Relaxed structures: InOCl on phosphorene

In the stack, the two sheets are strained by up to about 3% to share a cell.

The stack (Cl12In12O12P24), relaxed in r2SCAN+rVV10:
60
Lattice="9.0325 0 0 -4.6392 9.7817 0 0 0 25.1045" pbc="T T F"
P 4.119 0.007 6.982
P 8.635 0.008 6.994
P 2.632 1.623 6.99
P 7.148 1.623 6.997
P -0.437 3.268 6.997
P 4.081 3.268 6.996
P -1.923 4.883 6.994
P 2.595 4.883 6.984
P -0.479 6.53 6.994
P 4.039 6.529 6.997
P -1.966 8.143 6.997
P 2.552 8.143 6.998
P 1.846 1.637 9.085
P 6.356 1.634 9.094
P 0.355 3.254 9.092
P 4.869 3.254 9.095
P 1.801 4.899 9.074
P 6.318 4.9 9.09
P 0.314 6.512 9.088
P 4.829 6.513 9.096
P -2.756 8.16 9.097
P 1.759 8.159 9.093
P -4.242 9.776 9.089
P 0.269 9.771 9.073
Cl 4.826 0.173 12.519
Cl 1.037 1.799 12.517
Cl 6.294 3.429 12.512
Cl 2.51 5.062 12.517
Cl -1.281 6.69 12.512
Cl 3.971 8.322 12.509
In 0.308 0.168 14.312
In 5.56 1.801 14.314
In 1.775 3.433 14.315
In -2.009 5.063 14.311
In 3.241 6.692 14.311
In -0.546 8.321 14.313
O 7.451 0.985 14.929
O 3.667 2.616 14.928
O -0.118 4.246 14.928
O 5.132 5.876 14.928
O 1.347 7.507 14.928
O -2.438 9.137 14.928
O 4.827 0.171 15.67
O 1.043 1.801 15.668
O 6.291 3.43 15.667
O 2.508 5.062 15.67
O -1.277 6.692 15.669
O 3.971 8.32 15.668
In 2.934 0.986 16.286
In -0.849 2.615 16.285
In 4.4 4.245 16.286
In 0.615 5.877 16.286
In -3.169 7.505 16.285
In 2.079 9.136 16.286
Cl 7.45 0.984 18.084
Cl 3.666 2.615 18.084
Cl -0.118 4.245 18.082
Cl 5.13 5.875 18.084
Cl 1.347 7.506 18.084
Cl -2.437 9.136 18.082
